Relaxed structures: Au(111) on BiOCl(001) (matlockite structure)

The metal film is strained to fit the substrate, and the learned potential PET-MAD placed it. DFT then relaxed the substrate's upper half and the film's two nearest planes, with the rest of the film rigid.

The substrate's slab alone (24 Bi, 24 Cl and 24 O atoms), relaxed in r2SCAN+rVV10:
72
Lattice="3.8868 7.7737 0 -7.7737 7.7737 0 0 0 33.9003" pbc="T T F"
Cl -1.946 3.884 5.5
Cl 1.941 3.884 5.5
Cl -5.833 7.771 5.5
Cl -1.946 7.771 5.5
Cl 1.941 7.771 5.5
Cl -1.946 11.658 5.5
Bi -0.002 1.941 6.869
Bi -3.889 5.828 6.869
Bi -0.002 5.828 6.869
Bi -3.889 9.715 6.869
Bi -0.002 9.715 6.869
Bi -3.889 13.602 6.869
O -0.002 3.884 8.122
O -1.945 5.828 8.122
O 1.942 5.828 8.122
O -3.888 7.771 8.122
O -0.002 7.771 8.122
O 3.885 7.771 8.122
O -5.832 9.715 8.122
O -1.945 9.715 8.122
O 1.942 9.715 8.122
O -3.888 11.658 8.122
O -0.002 11.658 8.122
O -1.945 13.602 8.122
Bi -1.946 3.884 9.376
Bi 1.941 3.884 9.376
Bi -5.833 7.771 9.376
Bi -1.946 7.771 9.376
Bi 1.941 7.771 9.376
Bi -1.946 11.658 9.376
Cl 0 1.943 10.712
Cl -3.887 5.83 10.712
Cl 0 5.83 10.712
Cl -3.887 9.717 10.712
Cl 0 9.717 10.712
Cl -3.887 13.604 10.712
Cl -1.943 3.887 12.913
Cl 1.943 3.887 12.913
Cl -5.83 7.774 12.913
Cl -1.943 7.774 12.913
Cl 1.943 7.774 12.913
Cl -1.943 11.661 12.913
Bi -0.001 1.941 14.247
Bi -3.888 5.828 14.247
Bi -0.001 5.828 14.247
Bi -3.888 9.715 14.247
Bi -0.001 9.715 14.247
Bi -3.888 13.601 14.247
O -0.001 3.885 15.5
O -1.945 5.828 15.5
O 1.942 5.828 15.5
O -3.888 7.772 15.5
O -0.001 7.772 15.5
O 3.886 7.772 15.5
O -5.832 9.715 15.5
O -1.945 9.715 15.5
O 1.942 9.715 15.5
O -3.888 11.659 15.5
O -0.001 11.659 15.5
O -1.945 13.602 15.5
Bi -1.945 3.885 16.752
Bi 1.942 3.885 16.752
Bi -5.832 7.771 16.752
Bi -1.945 7.771 16.752
Bi 1.942 7.771 16.752
Bi -1.945 11.658 16.752
Cl -0.001 1.941 18.121
Cl -3.888 5.828 18.121
Cl -0.001 5.828 18.121
Cl -3.888 9.715 18.121
Cl -0.001 9.715 18.121
Cl -3.888 13.602 18.121

The strained film alone (48 Au atoms), relaxed in r2SCAN+rVV10:
48
Lattice="3.8868 7.7737 0 -7.7737 7.7737 0 0 0 33.9003" pbc="T T F"
Au -1.339 2.368 20.483
Au -2.958 4.96 20.483
Au -0.043 4.96 20.483
Au -7.493 7.551 20.483
Au -4.578 7.551 20.483
Au -1.663 7.551 20.483
Au 1.252 7.551 20.483
Au -6.197 10.142 20.483
Au -3.282 10.142 20.483
Au -0.367 10.142 20.483
Au -4.902 12.733 20.483
Au -1.987 12.733 20.483
Au 0.115 1.482 22.792
Au -1.504 4.073 22.792
Au 1.411 4.073 22.792
Au -6.039 6.664 22.792
Au -3.124 6.664 22.792
Au -0.209 6.664 22.792
Au 2.706 6.664 22.792
Au -4.743 9.255 22.792
Au -1.828 9.255 22.792
Au 1.087 9.255 22.792
Au -3.448 11.847 22.792
Au -0.533 11.847 22.792
Au -2.939 3.193 25.077
Au -0.024 3.193 25.077
Au -4.558 5.784 25.077
Au -1.643 5.784 25.077
Au 1.272 5.784 25.077
Au -6.178 8.375 25.077
Au -3.263 8.375 25.077
Au -0.347 8.375 25.077
Au 2.568 8.375 25.077
Au -4.882 10.966 25.077
Au -1.967 10.966 25.077
Au -3.587 13.558 25.077
Au -1.427 2.329 27.445
Au -3.047 4.92 27.445
Au -0.132 4.92 27.445
Au -4.666 7.511 27.445
Au -1.751 7.511 27.445
Au 1.164 7.511 27.445
Au -6.286 10.103 27.445
Au -3.371 10.103 27.445
Au -0.455 10.103 27.445
Au -4.99 12.694 27.445
Au -2.075 12.694 27.445
Au -3.695 15.285 27.445
